Relaxed structures from a DFT study of gaseous c-C4F6; name: hexafluorocyclobutene

They can include metastable forms and fragments. An ion may have rearranged or come apart. Learned potentials proposed many of the starting structures.

The neutral form of the molecule with SMILES FC1=C(F)C(F)(F)C1(F)F (4 C and 6 F atoms, singlet), relaxed in ωB97X-D3(BJ):
10
pbc="F F F"
F 1.289 -2.084 -0.041
C 0.69 -0.92 -0.025
C 1.093 0.35 -0.082
F 2.251 0.951 -0.179
C -0.297 0.919 0.001
F -0.727 1.605 -1.074
F -0.582 1.651 1.094
C -0.772 -0.577 0.066
F -1.544 -0.971 -0.964
F -1.4 -0.924 1.205

The cation of the molecule with SMILES FC1=C(F)C(F)(F)C1(F)F (4 C and 6 F atoms, charge +1, doublet), relaxed in ωB97X-D3(BJ):
10
pbc="F F F"
F 1.226 -2.09 -0.213
C 0.642 -0.983 -0.127
C 1.01 0.336 -0.511
F 2.039 0.811 -1.049
C -0.326 0.948 -0.015
F -1.063 1.452 -0.987
F -0.177 1.797 0.984
C -0.736 -0.532 0.425
F -1.759 -1.038 -0.236
F -0.856 -0.7 1.728

The anion of the molecule with SMILES FC1=C(F)C(F)(F)C1(F)F (4 C and 6 F atoms, charge -1, doublet), relaxed in ωB97X-D3(BJ):
10
pbc="F F F"
F 1.238 -2.143 0.145
C 0.685 -0.936 -0.256
C 1.126 0.352 0.142
F 2.229 1.025 -0.361
C -0.248 0.895 0.055
F -0.599 1.639 -1.052
F -0.722 1.642 1.115
C -0.727 -0.58 0.006
F -1.664 -0.871 -0.966
F -1.318 -1.022 1.171

The neutral form of the molecule with SMILES F[C]1C(F)=C(F)C1(F)F (4 C and 5 F atoms, doublet), relaxed in ωB97X-D3(BJ):
9
pbc="F F F"
F 0.344 -1.808 1.367
C 0.094 -1.009 0.342
C -1.104 -0.303 0.028
F -2.366 -0.637 0.103
C -0.448 0.812 -0.414
F -0.779 1.842 -1.158
C 0.906 0.219 -0.077
F 1.758 0.07 -1.112
F 1.594 0.815 0.922

The anion of the molecule with SMILES F[C]1C(F)=C(F)C1(F)F (4 C and 5 F atoms, charge -1, singlet), relaxed in ωB97X-D3(BJ):
9
pbc="F F F"
F 0.349 -1.782 1.399
C 0.095 -1.035 0.243
C -1.071 -0.296 0.056
F -2.361 -0.654 0.119
C -0.474 0.93 -0.222
F -0.754 1.672 -1.374
C 0.865 0.239 -0.045
F 1.674 0.26 -1.157
F 1.676 0.666 0.982
